Relaxed structures: Pnma TiSi(110) on P-6m2 WC(10-10)

2 cells of TiSi(110) on 9 of WC(10-10), with [1-1-1] along [1-210]; the film is strained by +3.5% and −3.7% in the plane and +0.1% along its normal. The learned potential PET-MAD placed the film on the substrate, for up to three pairs of terminations. DFT then relaxed up to 6 Å on each side of the interface, with the rest of the substrate held and the rest of the film rigid, and the same atoms of each slab alone.

The strained slab of Pnma TiSi(110) alone (32 Si and 32 Ti atoms), relaxed in r2SCAN+rVV10:
64
Lattice="0 8.7147 0 -8.4986 -2.9049 0 0 0 25.6" pbc="T T F"
Ti -1.535 0.05 7.013
Ti -5.784 2.955 7.013
Si -3.266 2.07 7.057
Si -7.515 4.975 7.057
Si -7.079 0.855 7.267
Si -2.829 6.665 7.267
Ti -4.649 0.033 7.876
Ti -0.4 5.843 7.876
Ti -7.276 -1.491 8.378
Ti -3.026 4.318 8.378
Si -0.6 3.376 8.453
Si -4.85 6.281 8.452
Si -4.513 2.417 9.061
Si -0.263 8.227 9.061
Ti -1.971 1.459 9.397
Ti -6.22 4.364 9.397
Ti -6.736 1.441 9.867
Ti -2.487 7.251 9.867
Si -4.153 0.47 10.321
Si -8.402 3.375 10.321
Si -8.157 -0.512 10.547
Si -3.908 5.298 10.547
Ti -5.689 -1.405 10.932
Ti -1.44 4.404 10.933
Ti -4.053 2.931 11.495
Ti -8.302 5.836 11.495
Si -1.613 2.066 11.855
Si -5.863 4.971 11.855
Si -5.587 1.026 12.156
Si -1.337 6.836 12.156
Ti -2.995 0.072 12.565
Ti -7.244 2.977 12.565
Ti -7.777 0.042 13.044
Ti -3.527 5.852 13.044
Si -5.177 -0.902 13.461
Si -0.928 4.908 13.461
Si -0.647 0.959 13.721
Si -4.896 3.864 13.721
Ti -2.45 3.01 14.089
Ti -6.7 5.915 14.089
Ti -5.089 1.538 14.657
Ti -0.839 7.348 14.657
Si -2.604 0.66 15.035
Si -6.854 3.564 15.035
Si -6.612 -0.325 15.27
Si -2.362 5.485 15.27
Ti -4.004 -1.288 15.731
Ti -8.253 1.617 15.731
Ti -0.276 1.58 16.16
Ti -4.526 4.484 16.16
Si -1.981 3.534 16.524
Si -6.231 6.439 16.524
Si -1.641 -0.322 17.121
Si -5.891 2.583 17.121
Ti -3.466 1.634 17.207
Ti -7.715 4.539 17.207
Ti -6.103 0.119 17.692
Ti -1.854 5.929 17.692
Si -3.654 -0.709 18.319
Si -7.903 2.196 18.319
Si -7.465 -1.91 18.533
Si -3.216 3.9 18.533
Ti -0.711 2.998 18.559
Ti -4.961 5.902 18.559

The interface (45 C, 32 Si, 32 Ti and 45 W atoms), relaxed in r2SCAN+rVV10:
154
Lattice="0 8.7147 0 -8.4986 -2.9049 0 0 0 38.4" pbc="T T F"
W -5.668 0 7.02
W -2.835 0 7.02
W -0.002 0 7.02
W -5.668 2.904 7.02
W -2.835 2.904 7.02
W -0.002 2.905 7.02
W -5.668 5.809 7.02
W -2.835 5.809 7.02
W -0.002 5.809 7.02
C -7.086 -1.453 7.747
C -4.253 -1.453 7.747
C -7.086 1.452 7.747
C -4.253 1.452 7.747
C -1.42 1.452 7.747
C -7.086 4.357 7.747
C -4.253 4.357 7.747
C -1.42 4.357 7.747
C -1.42 7.262 7.747
W -5.667 -1.452 9.451
W -5.667 1.452 9.451
W -2.834 1.452 9.451
W -0.002 1.452 9.451
W -5.667 4.357 9.451
W -2.834 4.357 9.451
W -0.002 4.357 9.451
W -2.834 7.262 9.451
W -0.002 7.262 9.451
C -7.087 0 10.307
C -4.254 0 10.307
C -1.421 0 10.307
C -7.087 2.905 10.307
C -4.254 2.905 10.307
C -1.421 2.905 10.307
C -7.087 5.81 10.307
C -4.254 5.81 10.307
C -1.421 5.81 10.307
W -5.666 0 11.981
W -2.833 0 11.981
W 0 0 11.981
W -5.666 2.905 11.981
W -2.833 2.905 11.981
W 0 2.905 11.981
W -5.666 5.81 11.981
W -2.833 5.81 11.981
W 0 5.81 11.981
C -7.082 -1.452 12.82
C -4.249 -1.452 12.82
C -7.082 1.452 12.82
C -4.249 1.452 12.82
C -1.416 1.452 12.82
C -7.082 4.357 12.82
C -4.249 4.357 12.82
C -1.416 4.357 12.82
C -1.416 7.262 12.82
W -5.669 -1.454 14.505
W -8.495 -1.448 14.499
W -5.67 1.452 14.485
W -2.826 1.457 14.487
W -5.664 4.364 14.492
W -2.828 4.363 14.507
W -0.002 4.359 14.497
W -2.836 7.258 14.498
W -0.002 7.264 14.493
C -7.084 0.004 15.343
C -4.269 -0.005 15.3
C -1.412 0.003 15.325
C -7.09 2.906 15.319
C -4.228 2.915 15.296
C -1.412 2.907 15.345
C -7.074 5.805 15.353
C -4.247 5.811 15.363
C -1.428 5.82 15.358
W -2.855 0.003 16.943
W -5.639 2.9 16.939
W -5.669 0 17.023
W -2.822 2.934 17.024
W -0.001 2.914 17.044
W -8.463 5.812 17.011
W -5.657 5.795 17.05
W -0.032 5.819 17.007
W -2.85 5.812 17.087
C -4.233 1.467 17.585
C -4.283 -1.444 17.719
C -4.224 4.332 17.742
C -7.079 -1.452 17.797
C -1.362 1.444 17.814
C -7.151 1.475 17.818
C -1.384 4.383 17.791
C -7.077 4.288 17.857
C -1.422 7.345 17.882
Si -1.855 0.179 19.169
Si -6.641 2.818 19.154
Ti -4.288 1.621 19.542
Ti -8.111 -1.468 19.625
Ti -8.441 4.413 19.554
Ti -0.363 4.399 19.638
Ti -4.689 -1.332 19.74
Si -2.204 6.43 20.196
Si -6.435 0.473 20.273
Si -1.933 2.505 20.479
Si -6.139 5.38 20.451
Ti -3.698 4.484 20.755
Ti -2.06 0.112 21.576
Ti -6.311 2.999 21.564
Si -3.807 2.209 21.926
Si -8.019 5.298 21.904
Si -7.837 1.079 22.126
Si -3.572 6.896 22.105
Ti -0.953 6.018 22.511
Ti -5.2 0.171 22.592
Ti -1.506 3.033 23.051
Ti -5.71 5.906 23.061
Si -7.44 -0.873 23.377
Si -3.152 4.973 23.409
Si -7.165 3.967 23.744
Si -2.879 1.056 23.775
Ti -4.694 3.102 24.148
Ti -0.453 0.185 24.181
Ti -7.328 1.596 24.645
Ti -3.079 7.406 24.645
Si -4.871 0.749 25.043
Si -0.622 6.559 25.043
Si -0.334 2.608 25.321
Si -4.583 5.513 25.321
Ti -6.232 -1.242 25.738
Ti -1.982 4.568 25.738
Ti -2.513 1.622 26.195
Ti -6.763 4.527 26.195
Si -8.411 -2.228 26.61
Si -4.162 3.582 26.61
Si -3.871 -0.365 26.883
Si -8.121 2.54 26.883
Ti -5.668 1.699 27.315
Ti -1.419 7.509 27.315
Ti -8.321 0.206 27.816
Ti -4.072 6.016 27.816
Si -5.833 -0.666 28.177
Si -1.584 5.144 28.177
Si -1.338 1.217 28.46
Si -5.587 4.122 28.46
Ti -2.998 3.183 28.861
Ti -7.248 6.088 28.861
Ti -3.522 0.284 29.293
Ti -7.771 3.189 29.293
Si -5.23 2.256 29.913
Si -0.981 8.066 29.913
Si -4.888 -1.588 30.262
Ti -6.759 0.298 30.293
Si -0.639 4.221 30.262
Ti -2.51 6.107 30.293
Ti -0.791 1.795 30.822
Ti -5.04 4.7 30.822
Si -6.879 -2.159 31.395
Si -2.63 3.65 31.395

The strained slab of Pnma TiSi(110) alone (32 Si and 32 Ti atoms), relaxed in r2SCAN+rVV10:
64
Lattice="0 8.7147 0 -8.4986 -2.9049 0 0 0 25.6" pbc="T T F"
Si -2.396 -0.245 6.574
Si -6.645 2.66 6.575
Ti -4.24 1.599 7.155
Ti -8.489 4.504 7.155
Ti -4.688 -1.253 7.648
Ti -0.438 4.557 7.648
Si -6.483 0.599 7.702
Si -2.234 6.408 7.702
Si -1.891 2.531 8.02
Si -6.141 5.436 8.02
Ti -7.899 -1.257 8.622
Ti -3.65 4.553 8.622
Ti -1.983 0.158 9.109
Ti -6.232 3.063 9.109
Si -3.772 2.229 9.501
Si -8.021 5.134 9.501
Si -7.736 1.159 9.783
Si -3.486 6.969 9.784
Ti -5.178 0.231 10.148
Ti -0.928 6.041 10.148
Ti -1.45 3.089 10.626
Ti -5.7 5.994 10.626
Si -7.359 -0.768 11.08
Si -3.11 5.042 11.08
Si -2.847 1.098 11.347
Si -7.097 4.002 11.347
Ti -0.398 0.253 11.739
Ti -4.647 3.158 11.739
Ti -7.3 1.665 12.254
Ti -3.05 7.475 12.254
Si -4.842 0.818 12.653
Si -0.593 6.628 12.653
Si -0.305 2.678 12.931
Si -4.555 5.583 12.931
Ti -6.203 -1.173 13.347
Ti -1.954 4.637 13.347
Ti -2.485 1.691 13.804
Ti -6.734 4.596 13.804
Si -8.383 -2.159 14.22
Si -4.133 3.651 14.22
Si -3.843 -0.296 14.493
Si -8.092 2.609 14.493
Ti -5.64 1.768 14.924
Ti -1.39 7.578 14.924
Ti -8.292 0.276 15.425
Ti -4.043 6.085 15.425
Si -5.804 -0.597 15.787
Si -1.555 5.213 15.787
Si -1.309 1.286 16.07
Si -5.559 4.191 16.07
Ti -2.97 3.252 16.471
Ti -7.219 6.157 16.471
Ti -3.493 0.353 16.902
Ti -7.742 3.258 16.902
Si -5.202 2.325 17.522
Si -0.952 8.135 17.522
Si -4.859 -1.519 17.872
Ti -6.73 0.367 17.902
Si -0.61 4.291 17.872
Ti -2.481 6.177 17.902
Ti -0.762 1.864 18.432
Ti -5.012 4.769 18.432
Si -6.85 -2.09 19.005
Si -2.601 3.72 19.005
